Relaxed structures: amorphous As28In12Se60

A learned potential made each cell by melting and quenching, and DFT then relaxed it at 0 K.

A cell of the glass, with its volume free (As28In12Se60), relaxed in r2SCAN+rVV10:
100
Lattice="14.17 0 0 0 14.17 0 0 0 14.17" pbc="T T T"
Se 13.064 4.275 0.109
Se 5.094 5.032 0.229
As 9.09 5.945 0.255
As 2.823 1.408 0.396
As 1.267 4.487 0.378
As 2.501 13.11 0.351
Se 1.39 6.849 0.778
Se 12.513 8.416 0.877
Se 6.726 6.552 0.981
Se 1.584 10.08 1.013
Se 6.825 0.971 1.119
Se 4.65 12.337 1.133
In 13.049 1.863 1.329
As 3.929 9.911 1.268
Se 7.548 11.067 1.397
As 11.116 12.896 1.439
As 10.305 8.22 1.841
In 9.398 1.881 2.002
As 13.516 6.576 2.131
Se 13.208 13.534 2.518
Se 1.821 1.469 2.61
As 7.77 9.507 2.988
Se 10.616 6.184 3.102
As 6.016 1.948 3.196
Se 9.544 13.577 3.165
Se 11.561 2.808 3.348
As 6.284 5.709 3.458
Se 4.53 7.558 3.601
Se 7.926 3.319 3.731
Se 10.285 9.874 3.662
As 2.995 3.203 3.982
Se 1.088 4.623 4.087
Se 14.032 7.865 4.229
As 2.128 10.057 4.292
Se 6.451 0.014 4.521
Se 2.972 12.328 4.5
In 11.671 0.412 4.611
Se 6.243 10.44 4.94
Se 7.647 6.832 4.961
Se 14.138 10.783 5.002
In 11.504 7.623 5.096
As 0.845 13.016 5.392
In 1.982 6.504 5.716
As 5.485 8.02 5.756
Se 2.694 1.951 6.03
Se 13.534 1.966 6.047
Se 11.762 12.38 6.144
Se 4.471 5.438 6.2
Se 2.823 8.982 6.384
In 4.881 0.64 6.476
As 11.615 3.313 6.722
Se 7.781 10.959 6.651
Se 12.505 5.616 6.817
Se 9.564 0.792 6.856
Se 10.277 8.25 7.294
Se 8.862 4.783 7.42
Se 1.219 12.896 7.77
Se 4.436 12.663 7.914
As 10.479 13.062 7.964
Se 1.293 5.48 8.103
Se 6.246 2.18 8.238
In 13.975 0.901 8.394
As 3.595 4.971 8.374
As 10.652 6.112 8.389
As 6.685 12.212 8.456
In 9.168 2.594 8.825
Se 11.862 3.093 9.106
Se 7.604 7.441 9.103
As 14.14 8.429 9.183
Se 12.377 10.294 9.203
Se 3.962 6.869 9.816
Se 1.727 1.891 9.865
Se 12.168 13.809 9.897
As 4.858 3.026 10.001
Se 1.81 9.744 9.973
Se 5.827 10.452 9.957
As 13.863 11.977 10.127
As 8.082 9.523 10.167
As 6.994 0.065 10.827
Se 6.73 4.377 10.849
As 6.074 6.716 10.866
Se 8.962 1.328 11.092
Se 13.327 7.254 11.113
As 0.438 2.919 11.551
In 12.063 9.359 11.857
Se 5.201 1.379 12
Se 9.123 6.687 12.14
Se 2.926 12.741 12.12
Se 2.069 4.51 12.211
As 8.129 8.853 12.613
In 1.739 10.288 12.552
Se 13.441 11.505 12.592
In 5.314 11.622 12.613
Se 7.63 12.762 12.597
Se 10.02 10.2 13.148
Se 4.416 9.191 13.155
Se 0.68 1.17 13.399
In 6.579 3.029 13.573
Se 9.155 3.654 13.859
Se 10.926 0.686 14.167

A cell of the glass, with its volume free (As28In12Se60), relaxed in r2SCAN+rVV10:
100
Lattice="14.1994 0 0 0 14.1994 0 0 0 14.1994" pbc="T T T"
Se 14.194 3.572 0.002
As 3.115 9.866 0.149
Se 7.735 13.602 0.144
In 4.414 3.268 0.224
Se 4.653 0.58 0.332
Se 2.181 12.124 0.394
Se 10.226 10.557 0.632
As 9.882 0.396 0.692
As 14.08 11.691 0.831
Se 13.505 14.05 1.044
In 1.584 5.59 1.178
Se 5.257 10.302 1.265
As 5.173 6.565 1.535
Se 9.007 2.48 1.573
Se 10.515 7.086 1.858
Se 2.394 3.191 2.05
Se 6.098 4.36 2.105
In 13.219 8.007 2.065
As 11.485 4.913 2.241
Se 10.109 13.392 2.763
Se 1.314 9.174 3.02
Se 11.998 10.134 3.136
Se 3.362 6.617 3.198
As 12.494 13.824 3.23
Se 13.52 5.681 3.298
As 0.085 11.163 3.3
As 2.588 0.383 3.401
As 4.703 9.7 3.555
Se 12.172 1.97 3.703
As 8.51 9.47 3.73
As 9.753 1.982 3.805
Se 2.715 12.161 3.897
In 4.091 3.967 3.989
Se 9.954 4.464 4.215
Se 6.517 8.204 4.162
Se 7.804 11.69 4.547
Se 4.559 1.26 4.562
Se 5.495 11.563 4.924
Se 0.901 0.741 5.119
Se 9.41 8.402 5.693
Se 11.079 11.742 5.702
As 11.63 9.395 5.805
Se 6.132 4.982 5.93
Se 2.333 4.177 6.049
In 1.656 12.578 6.346
Se 13.349 3.836 6.368
As 1.622 7.725 6.393
As 10.989 3.671 6.577
Se 0.722 9.975 6.621
As 6.581 2.742 6.679
As 12.986 6.194 6.66
In 2.967 1.581 6.952
Se 10.223 0.385 7.217
Se 3.831 7.945 7.409
In 4.115 5.064 7.745
Se 10.899 5.696 7.823
As 6.982 9.716 7.761
Se 3.602 13.335 7.769
As 10.632 12.322 7.971
Se 13.766 12.93 8.213
Se 8.322 3.238 8.313
Se 0.457 6.797 8.311
Se 11.508 9.082 8.346
Se 4.989 2.566 8.464
Se 8.364 11.636 8.637
As 8.327 0.832 8.658
Se 0.992 1.908 8.874
In 13.715 10.364 8.958
Se 7.739 7.928 9.105
Se 5.305 10.722 9.245
As 3.138 7.968 9.772
As 1.105 13.942 9.89
Se 3.675 5.695 10.232
In 9.551 9.6 10.227
As 11.082 3.386 10.604
Se 9.489 0.68 10.754
Se 13.261 4.776 10.916
Se 9.497 5.21 10.921
As 5.15 9.032 10.937
Se 5.402 13.92 10.96
Se 0.432 9.686 11.24
Se 11.437 11.547 11.168
Se 13.704 0.32 11.629
In 0.64 2.649 11.676
Se 11.228 7.938 11.768
Se 3.29 2.69 11.895
In 7.279 0.955 12.205
Se 7.852 10.3 12.209
Se 3.883 10.713 12.191
As 3.588 0.293 12.399
Se 6.614 3.48 12.456
As 12.578 9.88 12.478
Se 11.172 2.726 12.877
As 9.417 11.887 13.015
As 8.594 4.731 13.144
Se 7.374 6.804 13.194
As 12.47 4.882 13.251
In 9.463 8.249 13.745
Se 3.82 5.935 13.806
Se 0.112 7.363 14.002

A cell of the glass, with its volume free (As28In12Se60), relaxed in r2SCAN+rVV10:
100
Lattice="14.1249 0 0 0 14.1249 0 0 0 14.1249" pbc="T T T"
Se 3.651 9.859 0.104
As 1.425 10.771 0.227
Se 12.398 6.52 0.428
Se 5.21 7.167 0.377
Se 1.936 6.197 0.728
Se 8.298 1.246 1.223
As 14.038 4.814 1.245
As 9.07 7.224 1.151
Se 8.363 4.938 1.29
Se 4.587 0.359 1.372
Se 6.969 11.544 1.488
As 12.077 11.699 1.709
Se 1.42 2.668 1.803
Se 11.977 2.836 1.762
Se 0.425 9.309 1.837
Se 4.949 3.871 1.862
Se 1.569 12.598 1.864
Se 10.984 9.697 2.551
Se 10.812 13.332 2.877
In 5.986 6.04 2.97
Se 7.91 7.911 3.073
In 9.058 11.368 3.059
As 3.008 3.907 3.205
As 0 11.317 3.158
As 10.377 3.685 3.37
Se 3.802 10.405 3.547
Se 11.322 5.928 3.646
As 13.69 5.957 3.551
In 5.847 12.469 3.621
In 13.551 2.126 3.772
Se 7.648 0.529 4.347
Se 4 6.825 4.535
Se 3.423 2.014 4.624
Se 0.422 13.994 4.557
Se 7.36 4.515 5.001
As 5.104 8.855 5.004
Se 0.309 4.312 5.132
In 5.906 2.358 5.308
Se 11.136 2.368 5.304
Se 7.674 11.126 5.302
Se 13.688 8.643 5.493
As 2.876 11.429 5.583
Se 4.401 13.275 5.597
As 12.244 10.582 5.672
As 9.821 7.763 6.137
As 7.995 13.308 6.375
Se 10.405 13.386 6.522
In 12.334 4.13 6.829
Se 3.869 9.616 6.936
As 13.912 13.944 6.912
Se 10.564 9.758 7.237
Se 13.802 11.551 7.245
Se 7.851 7.886 7.43
In 7.075 5.369 7.495
Se 11.098 6.251 7.73
Se 2.048 13.897 7.746
Se 5.698 1.947 7.917
In 13.364 7.693 7.913
As 8.077 1.878 8.024
Se 1.288 6.098 8.005
Se 4.68 5.998 8.311
As 10.64 12.556 8.828
Se 13.275 2.886 8.871
Se 8.641 3.969 9.072
Se 4.931 12.549 9.327
Se 2.642 3.037 9.427
Se 8.271 12.37 9.376
As 0.753 4.502 9.703
In 1.656 12.514 9.928
Se 10.726 0.532 10.068
As 8.325 0.571 10.143
As 4.454 4.505 10.145
Se 13.228 9.153 10.054
Se 2.308 10.019 10.174
Se 5.919 9.061 10.39
As 11.073 8.272 10.623
Se 13.553 13.631 10.563
As 4.759 0.229 10.903
As 4.39 10.794 11.008
Se 11.673 5.972 11.106
Se 3.127 6.078 11.484
Se 7.655 6.209 11.583
As 11.006 11.441 11.888
Se 10.426 2.849 12.231
Se 7.3 9.679 12.192
Se 2.821 13.663 12.189
Se 6.48 13.321 12.413
As 13.574 6.518 12.474
As 13.265 12.424 12.571
Se 5.911 2.855 12.672
Se 0.075 4.131 12.746
In 8.301 4.07 12.913
Se 11.116 9.207 12.871
As 2.557 4.543 13.227
Se 9.467 12.317 13.416
As 7.227 7.594 13.476
In 10.348 0.665 13.6
Se 12.907 0.129 14.025
In 4.547 12.279 13.961
As 6.384 1.056 14.086

A cell of the glass, with its volume free (As28In12Se60), relaxed in r2SCAN+rVV10:
100
Lattice="14.179 0 0 0 14.179 0 0 0 14.179" pbc="T T T"
Se 10.573 7.238 0.183
As 5.246 0.556 0.396
Se 9.277 11.152 0.391
Se 2.26 3.496 0.49
As 2.599 11.904 0.704
Se 14.1 6.076 0.8
As 12.709 8.073 0.804
As 7.142 12.183 0.948
As 0.114 12.874 0.984
Se 7.064 6.813 1.213
Se 8.87 2.666 1.42
Se 6.155 10.034 1.529
Se 14.081 0.94 1.701
Se 12.486 11.621 1.791
As 11.678 1.533 2.016
Se 4.865 1.474 2.527
As 6.252 5 2.497
In 9.333 7.271 2.459
Se 1.708 8.938 2.576
As 4.485 6.647 2.899
In 2.315 3.233 3.116
Se 7.729 12.77 3.149
In 7.479 1.213 3.224
Se 12.463 7.852 3.25
Se 13.94 4.172 3.555
In 13.723 10.163 3.631
Se 11.061 14.066 3.699
Se 9.659 5.058 3.828
In 0.809 6.651 3.872
Se 9.224 9.502 3.857
Se 3.854 12.231 4.045
In 3.463 9.733 4.304
Se 3.145 5.338 4.505
As 7.443 5.395 4.63
Se 5.393 8.067 4.607
Se 2.252 1.095 4.736
Se 9.627 1.309 4.969
Se 6.576 3.255 5.326
Se 14.03 11.762 5.635
As 5.645 11.955 5.571
Se 0.102 1.368 5.671
As 8.822 8.226 5.837
As 0.038 3.756 5.959
Se 5.94 0.076 6.105
Se 0.43 7.617 6.305
Se 11.887 3.501 6.358
Se 11.201 7.615 6.358
As 11.96 11.199 6.732
As 9.283 13.66 6.804
Se 2.549 9.988 6.905
As 2.669 7.491 7.189
In 3.776 0.699 7.466
Se 9.106 4.608 7.451
Se 8.561 9.938 7.506
In 5.645 4.404 7.555
Se 11.503 13.44 7.592
As 11.258 5.438 7.714
Se 4.405 11.233 7.689
Se 3.298 3.295 7.939
Se 5.859 6.931 8.076
Se 8.503 1.085 8.446
Se 1.489 13.774 8.444
In 10.585 8.843 8.743
Se 12.689 10.385 8.904
As 0.751 1.824 9.152
In 7.923 6.059 9.438
As 13.84 7.145 9.523
Se 2.053 7.476 9.518
Se 0.04 4.722 9.634
Se 6.81 3.534 9.765
Se 5.109 0.165 9.859
Se 12.815 1.337 10.154
Se 10.31 6.777 10.301
As 9.696 0.375 10.428
In 4.369 2.716 10.429
As 12.104 3.711 10.372
In 2.843 13.593 10.87
Se 2.572 11.003 11.089
Se 1.903 1.932 11.341
Se 8.067 12.988 11.352
As 4.815 7.374 11.499
Se 9.734 9.641 11.504
Se 9.263 2.338 11.844
Se 3.593 5.242 11.841
Se 13.69 7.705 11.865
Se 7.08 6.701 12.045
Se 6.201 10.326 11.965
As 9.957 11.888 12.342
Se 12.295 4.21 12.719
As 0.158 5.488 12.652
Se 13.975 12.697 12.77
As 7.953 8.965 13.043
As 1.246 10.758 13.009
Se 5.538 2.488 13.114
Se 3.77 8.002 13.626
As 4.676 10.22 13.824
Se 2.985 14.02 13.801
As 8.932 0.996 13.865
Se 11.269 0.392 14.141
As 4.358 4.444 14.07

A cell of the glass, with its volume free (As28In12Se60), relaxed in r2SCAN+rVV10:
100
Lattice="14.1754 0 0 0 14.1754 0 0 0 14.1754" pbc="T T T"
Se 8.542 5.856 0.204
Se 10.573 9.019 0.312
Se 2.292 13.074 0.491
As 9.818 3.872 0.59
Se 13.722 6.908 0.631
Se 13.787 2.187 0.777
Se 4.585 3.041 0.957
In 4.316 0.421 1.307
Se 4.357 9.703 1.252
Se 13.013 13.161 1.737
As 11.886 1.093 1.825
Se 8.119 2.477 1.906
In 7.333 11.518 1.942
Se 0.305 10.322 2.028
In 9.944 7.14 2.197
Se 5.414 6.474 2.265
Se 11.2 4.641 2.418
Se 9.403 13.212 2.363
As 11.258 11.636 2.457
As 0.199 8.024 2.703
As 3.457 11.319 2.735
Se 8.135 9.21 2.987
In 6.611 4.321 3.117
Se 5.406 12.94 3.171
Se 2.18 1.429 3.367
Se 0.133 4.834 3.707
Se 12.13 8.193 3.75
As 3.185 3.644 3.756
As 6.542 7.64 4.018
Se 12.34 1.337 4.189
Se 8.396 6.068 4.268
Se 3.715 9.789 4.555
In 10.61 3.281 4.755
Se 11.634 11.682 4.835
Se 5.194 2.991 4.881
Se 1.58 12.571 5.118
In 10.075 13.872 5.067
Se 8.549 1.84 5.303
In 12.817 6.226 5.319
Se 2.751 6.714 5.395
As 1.649 4.522 5.531
As 2.481 0.577 5.602
Se 8.141 11.723 5.724
As 3.389 11.45 6.288
Se 0.531 1.682 6.522
As 4.749 5.957 6.48
Se 9.887 8.364 6.493
As 0.151 9.725 6.72
Se 11.338 4.752 6.758
As 10.007 10.725 7.035
Se 7.629 4.77 7.486
Se 13.911 7.429 7.497
As 13.215 13.08 7.529
Se 10.967 13.853 7.692
Se 5.245 7.82 7.841
Se 3.633 4.035 7.863
Se 2.241 10.09 7.889
As 6.98 11.888 7.893
Se 5.552 0.607 8.145
As 7.881 0.004 8.321
Se 12.943 10.766 8.419
In 11.369 7.506 8.455
In 6.027 3.121 8.621
As 1.427 1.534 8.779
As 7.283 6.787 8.804
Se 8.493 10.511 9.048
Se 10.946 2.437 9.443
Se 0.457 3.599 9.618
Se 14.056 14.03 9.645
Se 2.153 6.814 9.953
As 2.668 4.491 10.091
Se 9.953 5.91 10.082
As 10.756 0.286 10.57
Se 6.305 5.687 10.736
Se 8.38 13.95 10.685
Se 11.846 8.767 10.941
Se 5.871 2.806 11.204
As 10.185 3.808 11.238
Se 2.903 12.197 11.174
Se 11.056 10.979 11.254
As 5.171 0.52 11.404
In 4.297 7.127 11.468
Se 8.393 8.502 11.613
Se 5.237 9.579 11.635
Se 3.042 1.495 11.993
Se 1.109 9.267 12.313
As 1.605 13.76 12.37
Se 12.15 4.466 12.554
As 10.28 7.395 12.55
As 12.878 2.145 12.706
As 1.093 6.873 12.824
Se 12.581 11.958 12.761
Se 10.677 1.135 12.939
In 3.217 10.671 13.281
As 6.906 9.142 13.388
Se 7.484 11.45 13.542
Se 6.427 0.332 13.681
Se 3.221 6.407 13.754
As 6.683 2.729 14.002
In 13.167 9.686 14.019

A cell of the glass, with its volume free (As28In12Se60), relaxed in r2SCAN+rVV10:
100
Lattice="14.1223 0 0 0 14.1223 0 0 0 14.1223" pbc="T T T"
As 0.12 4.82 0.299
Se 1.848 1.462 0.49
Se 3.605 7.699 0.678
As 13.796 2.378 0.91
Se 8.532 7.82 1.05
Se 11.877 9.044 1.214
As 9.681 10.032 1.519
As 3.567 4.644 1.901
Se 6.006 4.933 1.884
Se 10.521 2.528 2.228
Se 12.71 13.026 2.414
Se 11.777 5.645 2.509
As 1.88 7.821 2.505
Se 1.801 10.259 2.467
Se 8.461 12.744 2.468
As 6.631 7.282 2.585
As 4.972 1.221 2.991
In 10.537 0.097 3.205
Se 0.071 3.007 3.213
Se 3.487 2.988 3.623
As 12.935 10.955 3.643
Se 7.238 1.9 3.786
As 11.918 3.648 3.834
Se 6.236 10.232 3.969
Se 8.273 6.432 4.102
As 11.552 7.375 4.234
As 6.812 12.546 4.213
Se 3.585 7.532 4.295
In 3.662 10.209 4.356
Se 0.633 0.117 4.478
In 6.928 4.328 4.731
Se 13.788 8.146 4.74
Se 4.24 13.859 4.776
Se 10.93 10.872 4.987
As 0.335 12.004 5.428
Se 10.836 0.655 5.771
Se 2.419 0.774 5.886
Se 1.308 4.922 6.027
Se 11.166 6.022 6.179
In 8.068 1.055 6.268
Se 4.919 4.487 6.411
Se 2.31 11.12 6.4
Se 7.811 12.555 6.362
As 6.752 7.781 6.685
As 10.902 12.51 6.752
In 3.192 6.709 6.946
Se 8.475 9.377 6.925
Se 8.5 3.628 7.013
In 13.587 6.675 6.961
Se 13.271 12.359 7.45
Se 4.718 8.823 7.614
Se 13.828 2.017 7.724
Se 5.853 1.315 7.779
As 1.462 3.645 8.146
As 6.369 3.624 8.222
Se 1.257 8.255 8.233
Se 7.349 6.517 8.707
Se 11.957 7.856 9.114
As 2.196 13.933 9.054
In 9.33 8.404 9.187
Se 11.375 0.212 9.328
Se 4.143 12.592 9.29
Se 14.012 5.011 9.417
Se 3.482 5.648 9.568
As 12.4 10.02 9.853
As 13.068 1.713 10.01
Se 3.017 1.766 10.048
Se 10.277 10.858 10.012
In 5.276 7.661 10.125
As 1.432 6.784 10.163
In 5.503 0.561 10.46
Se 6.64 10.037 10.468
Se 7.853 13.29 10.694
Se 10.316 3.468 10.773
Se 0.579 0.012 11.163
In 9.698 0.937 11.411
Se 6.345 2.966 11.426
Se 3.229 9.317 11.356
As 8.079 5.516 11.691
Se 9.564 7.52 11.718
As 4.856 11.112 11.702
As 12.729 12.758 11.654
Se 6.038 6.668 12.534
Se 1.765 4.489 12.675
Se 12.488 5.538 12.888
In 7.569 8.954 12.869
Se 11.674 0.222 13.074
As 10.909 3.699 13.082
As 12.787 9.616 13.123
Se 5.019 0.097 13.224
Se 9.545 10.971 13.404
Se 14.013 11.625 13.422
In 7.428 12.81 13.352
Se 0.517 8.116 13.609
As 6.297 2.121 13.651
Se 8.817 4.713 13.843
As 2.468 9.541 13.751
As 3.332 3.214 13.903
Se 8.498 1.062 13.961
Se 5.82 10.651 14.029
